Relaxed crystal structures

VS2 (P-6m2), relaxed in r2SCAN+rVV10:
{"group": "P-6m2", "cell": {"a": 3.176, "c": 24.177}, "sites": [["V", "1a", 0, 0, 0], ["V", "1d", "1/3", "2/3", 0.5], ["V", "2g", 0, 0, 0.2494], ["S", "2g", 0, 0, 0.4388], ["S", "2h", "1/3", "2/3", 0.0612], ["S", "2i", "2/3", "1/3", 0.1883], ["S", "2i", "2/3", "1/3", 0.3107]]}

VTe2 (P-6m2), relaxed in r2SCAN+rVV10:
{"group": "P-6m2", "cell": {"a": 3.624, "c": 27.444}, "sites": [["V", "1a", 0, 0, 0], ["V", "1d", "1/3", "2/3", 0.5], ["V", "2g", 0, 0, 0.2496], ["Te", "2g", 0, 0, 0.4372], ["Te", "2h", "1/3", "2/3", 0.0628], ["Te", "2i", "2/3", "1/3", 0.187], ["Te", "2i", "2/3", "1/3", 0.3126]]}

VSe2 (P-6m2), relaxed in r2SCAN+rVV10:
{"group": "P-6m2", "cell": {"a": 3.337, "c": 25.551}, "sites": [["V", "1a", 0, 0, 0], ["V", "1d", "1/3", "2/3", 0.5], ["V", "2g", 0, 0, 0.2498], ["Se", "2g", 0, 0, 0.4381], ["Se", "2h", "1/3", "2/3", 0.0619], ["Se", "2i", "2/3", "1/3", 0.188], ["Se", "2i", "2/3", "1/3", 0.3118]]}

NbSe2 (P-6m2), relaxed in r2SCAN+rVV10:
{"group": "P-6m2", "cell": {"a": 3.474, "c": 25.723}, "sites": [["Nb", "1a", 0, 0, 0], ["Nb", "1d", "1/3", "2/3", 0.5], ["Nb", "2g", 0, 0, 0.2488], ["Se", "2g", 0, 0, 0.4351], ["Se", "2h", "1/3", "2/3", 0.0648], ["Se", "2i", "2/3", "1/3", 0.1842], ["Se", "2i", "2/3", "1/3", 0.3138]]}

TaS2 (P-6m2), relaxed in r2SCAN+rVV10:
{"group": "P-6m2", "cell": {"a": 3.327, "c": 24.472}, "sites": [["Ta", "1a", 0, 0, 0], ["Ta", "1d", "1/3", "2/3", 0.5], ["Ta", "2g", 0, 0, 0.2487], ["S", "2g", 0, 0, 0.4364], ["S", "2h", "1/3", "2/3", 0.0635], ["S", "2i", "2/3", "1/3", 0.1853], ["S", "2i", "2/3", "1/3", 0.3124]]}
